Relaxed structures: Fm-3m SrTe(100) on R-3c GaBO3(10-11)

2 cells of SrTe(100) on 2 of GaBO3(10-11), with [011] along [1-210]; the film is strained by +3.7% and −3.2% in the plane and +0.1% along its normal. The learned potential PET-MAD placed the film on the substrate, for up to three pairs of terminations. DFT then relaxed up to 6 Å on each side of the interface, with the rest of the substrate held and the rest of the film rigid, and the same atoms of each slab alone.

The interface (18 B, 18 Ga, 54 O, 12 Sr and 12 Te atoms), relaxed in r2SCAN+rVV10:
114
Lattice="4.5717 0 0 0 9.7914 0 0 0 50.4" pbc="T T F"
O 2.99 3.424 7.049
O 0.84 0.982 7.472
Ga 4.534 2.602 7.572
O 3.332 9.538 7.912
B 2.361 4.017 8.095
O 0.968 4.112 8.079
B 0.04 0.026 8.174
O 1.503 6.586 8.946
Ga 2.28 0.593 9.179
O 3.749 1.945 9.179
O 3.03 4.423 9.249
Ga 0.042 5.532 9.293
O 0.716 9.318 9.297
B 2.199 7 10.017
O 3.595 7.067 9.995
O 1.344 2.194 10.124
B 4.551 2.178 10.247
O 0.691 4.735 10.917
O 2.991 9.693 10.884
Ga 4.563 8.487 10.997
Ga 2.292 3.618 11.097
O 1.575 7.346 11.233
O 3.888 2.499 11.391
O 0.914 0.218 12.01
B 2.287 0.205 12.041
O 3.2 5.128 11.995
B 0.003 5.096 12.059
O 1.597 2.863 12.801
O 3.883 7.759 12.801
Ga 0 1.694 12.997
Ga 2.286 6.59 12.997
O 2.975 0.525 13.193
O 0.689 5.42 13.193
B 2.286 3.185 13.95
O 3.664 3.185 13.95
B 0 8.08 13.95
O 1.378 8.08 13.95
O 0.689 0.949 14.708
O 2.975 5.844 14.708
Ga 0 4.675 14.904
Ga 2.286 9.571 14.904
O 1.597 3.506 15.099
O 3.883 8.402 15.099
B 0 1.27 15.857
O 3.194 1.27 15.857
O 0.908 6.166 15.857
B 2.286 6.166 15.857
O 3.883 3.93 16.614
O 1.597 8.826 16.614
Ga 2.286 2.761 16.81
Ga 0 7.657 16.81
O 0.689 1.592 17.006
O 2.975 6.488 17.006
B 0 4.252 17.763
O 1.378 4.252 17.763
B 2.286 9.148 17.763
O 3.664 9.148 17.763
O 2.975 2.016 18.52
O 0.689 6.912 18.52
Ga 0 0.847 18.716
Ga 2.286 5.743 18.716
O 3.883 4.574 18.912
O 1.597 9.469 18.912
B 2.276 2.352 19.639
O 0.904 2.325 19.668
B 0.003 7.23 19.675
O 3.202 7.224 19.682
O 1.599 4.976 20.393
O 3.861 0.116 20.451
Ga 0.006 3.825 20.606
Ga 2.278 8.756 20.662
O 2.962 2.711 20.772
O 0.714 7.536 20.827
B 2.28 5.247 21.55
O 3.654 5.262 21.612
O 1.306 0.379 21.693
B 4.484 0.445 21.665
O 0.675 3 22.318
O 3.027 7.975 22.284
Ga 2.31 1.897 22.379
Ga 0.036 6.824 22.526
O 3.788 0.842 22.744
O 1.527 5.48 22.677
B 2.446 7.518 23.448
O 3.164 3.303 23.528
B 4.558 3.319 23.475
O 1.163 7.747 23.809
O 3.344 6.645 24.108
Ga 2.245 4.782 24.36
O 0.641 3.727 24.583
Sr 0.131 7.781 26.128
Te 2.429 0.351 26.545
Sr 0.145 2.668 26.764
Te 2.454 5.259 26.851
Sr 2.405 0.199 29.918
Te 0.119 7.571 29.908
Te 0.116 2.705 30.035
Sr 2.397 5.167 30.109
Te 2.405 0.245 33.327
Sr 0.119 2.693 33.327
Te 2.405 5.141 33.327
Sr 0.119 7.589 33.327
Sr 2.405 0.245 36.672
Te 0.119 2.693 36.672
Sr 2.405 5.141 36.672
Te 0.119 7.589 36.672
Te 2.408 0.249 39.975
Sr 0.126 2.697 40.019
Te 2.408 5.144 39.975
Sr 0.126 7.593 40.019
Sr 2.411 0.248 43.23
Sr 2.411 5.143 43.23
Te 0.122 2.696 43.356
Te 0.122 7.592 43.356

The strained slab of Fm-3m SrTe(100) alone (12 Sr and 12 Te atoms), relaxed in r2SCAN+rVV10:
24
Lattice="4.5717 0 0 0 9.7914 0 0 0 30.24" pbc="T T F"
Te 2.412 0.231 6.764
Te 2.412 5.127 6.764
Sr 0.129 2.678 6.889
Sr 0.129 7.573 6.889
Sr 2.412 0.23 10.101
Te 0.125 2.679 10.144
Sr 2.412 5.125 10.101
Te 0.125 7.574 10.144
Te 2.409 0.229 13.447
Sr 0.124 2.676 13.447
Te 2.409 5.124 13.447
Sr 0.124 7.572 13.447
Sr 2.409 0.229 16.792
Te 0.124 2.676 16.792
Sr 2.409 5.124 16.792
Te 0.124 7.572 16.792
Te 2.413 0.232 20.095
Sr 0.131 2.681 20.139
Te 2.413 5.128 20.095
Sr 0.131 7.576 20.139
Sr 2.415 0.231 23.35
Sr 2.415 5.127 23.35
Te 0.127 2.68 23.476
Te 0.127 7.575 23.476
